Relaxed structures: Fm-3m Fe3Al(111) on P63/mmc InSe(0001)

1 cell of Fe3Al(111) on 1 of InSe(0001), with [01-1] along [11-20]; the film is strained by −1.1% and −1.1% in the plane and +1.2% along its normal. The learned potential PET-MAD placed the film on the substrate, for up to three pairs of terminations. DFT then relaxed up to 6 Å on each side of the interface, with the rest of the substrate held and the rest of the film rigid, and the same atoms of each slab alone.

The interface (4 Al, 12 Fe, 6 In and 6 Se atoms), relaxed in r2SCAN+rVV10:
28
Lattice="4.0256 0 0 -2.0128 3.4863 0 0 0 50.4" pbc="T T F"
Se 0.006 2.33 7.077
In 2.019 1.17 8.347
In 2.013 1.162 11.145
Se 0 2.324 12.412
Se 2.013 1.162 15.541
In 0 2.324 16.809
In 0 2.324 19.6
Se 2.013 1.162 20.867
Se 0 2.324 23.997
In 2.003 1.163 25.246
In 2.189 1.163 28.019
Se 0.139 2.324 30.087
Fe 2.147 1.161 30.698
Fe -1.883 3.486 31.734
Fe 0.13 2.323 32.483
Al 2.141 1.162 33.265
Fe -1.884 3.485 34.168
Fe 0.133 2.32 34.978
Fe 2.152 1.154 35.794
Al -1.87 3.475 36.65
Fe 0.143 2.313 37.49
Fe 2.156 1.151 38.331
Fe -1.87 3.475 39.171
Al 0.143 2.313 40.011
Fe 2.156 1.151 40.852
Fe -1.87 3.475 41.692
Fe 0.143 2.313 42.532
Al 2.156 1.151 43.373

The strained slab of Fm-3m Fe3Al(111) alone (4 Al and 12 Fe atoms), relaxed in r2SCAN+rVV10:
16
Lattice="4.0256 0 0 -2.0128 3.4863 0 0 0 25.92" pbc="T T F"
Fe 2.126 1.159 6.737
Fe -1.894 3.484 7.671
Fe 0.117 2.322 8.164
Al 2.13 1.16 9.233
Fe -1.894 3.483 10.073
Fe 0.119 2.322 10.876
Fe 2.134 1.158 11.705
Al -1.889 3.48 12.54
Fe 0.124 2.318 13.38
Fe 2.137 1.156 14.221
Fe -1.889 3.48 15.061
Al 0.124 2.318 15.901
Fe 2.137 1.156 16.742
Fe -1.889 3.48 17.582
Fe 0.124 2.318 18.422
Al 2.137 1.156 19.263

The interface (4 Al, 12 Fe, 6 In and 6 Se atoms), relaxed in r2SCAN+rVV10:
28
Lattice="4.0256 0 0 -2.0128 3.4863 0 0 0 50.4" pbc="T T F"
Se 0.006 2.33 6.941
In 2.019 1.17 8.21
In 2.013 1.162 11.008
Se 0 2.324 12.276
Se 2.013 1.162 15.405
In 0 2.324 16.672
In 0 2.324 19.464
Se 2.013 1.162 20.731
Se 0 2.324 23.86
In 2.014 1.164 25.182
In 0.011 0.046 27.461
Se 2.031 1.219 29.411
Fe 0.02 0.057 30.893
Fe 2.035 1.219 31.736
Al 0.021 2.381 32.483
Fe 0.021 0.058 33.321
Fe 2.032 1.22 34.183
Fe 0.017 2.383 35.008
Al 0.016 0.059 35.836
Fe 2.026 1.223 36.676
Fe 0.014 2.385 37.517
Fe 0.014 0.06 38.357
Al 2.026 1.223 39.197
Fe 0.014 2.385 40.038
Fe 0.014 0.06 40.878
Fe 2.026 1.223 41.719
Al 0.014 2.385 42.559
Fe 0.014 0.06 43.399

The strained slab of Fm-3m Fe3Al(111) alone (4 Al and 12 Fe atoms), relaxed in r2SCAN+rVV10:
16
Lattice="4.0256 0 0 -2.0128 3.4863 0 0 0 25.92" pbc="T T F"
Fe 0.027 0.052 6.838
Fe 2.04 1.214 7.604
Al 0.027 2.376 8.281
Fe 0.026 0.052 9.197
Fe 2.038 1.215 10.061
Fe 0.024 2.378 10.854
Al 0.021 0.055 11.691
Fe 2.031 1.219 12.54
Fe 0.019 2.381 13.38
Fe 0.019 0.057 14.221
Al 2.031 1.219 15.061
Fe 0.019 2.381 15.901
Fe 0.019 0.057 16.742
Fe 2.031 1.219 17.582
Al 0.019 2.381 18.422
Fe 0.019 0.057 19.263

The interface (4 Al, 12 Fe, 6 In and 6 Se atoms), relaxed in r2SCAN+rVV10:
28
Lattice="4.0256 0 0 -2.0128 3.4863 0 0 0 50.4" pbc="T T F"
Se 0.006 2.33 6.906
In 2.019 1.17 8.175
In 2.013 1.162 10.973
Se 0 2.324 12.241
Se 2.013 1.162 15.37
In 0 2.324 16.637
In 0 2.324 19.429
Se 2.013 1.162 20.696
Se 0 2.324 23.825
In 2.014 1.167 25.134
In 0.022 0.027 27.297
Se 2.028 1.207 29.348
Al 0.042 2.418 30.918
Fe 2.055 1.26 31.73
Fe 0.044 0.096 32.625
Fe 0.044 2.423 33.403
Al 2.056 1.262 34.248
Fe 0.043 0.1 35.109
Fe 0.048 2.423 35.936
Fe 2.066 1.258 36.776
Al 0.053 0.096 37.616
Fe 0.053 2.42 38.456
Fe 2.066 1.258 39.297
Fe 0.053 0.096 40.137
Al 0.053 2.42 40.978
Fe 2.066 1.258 41.818
Fe 0.053 0.096 42.658
Fe 0.053 2.42 43.499

The strained slab of Fm-3m Fe3Al(111) alone (4 Al and 12 Fe atoms), relaxed in r2SCAN+rVV10:
16
Lattice="4.0256 0 0 -2.0128 3.4863 0 0 0 25.92" pbc="T T F"
Al 0.038 2.431 6.709
Fe 2.049 1.27 7.504
Fe 0.042 0.105 8.346
Fe 0.041 2.429 9.198
Al 2.053 1.267 10.038
Fe 0.042 0.104 10.86
Fe 0.042 2.428 11.703
Fe 2.057 1.265 12.54
Al 0.044 0.103 13.38
Fe 0.045 2.427 14.221
Fe 2.057 1.265 15.061
Fe 0.044 0.103 15.901
Al 0.045 2.427 16.742
Fe 2.057 1.265 17.582
Fe 0.044 0.103 18.422
Fe 0.045 2.427 19.263
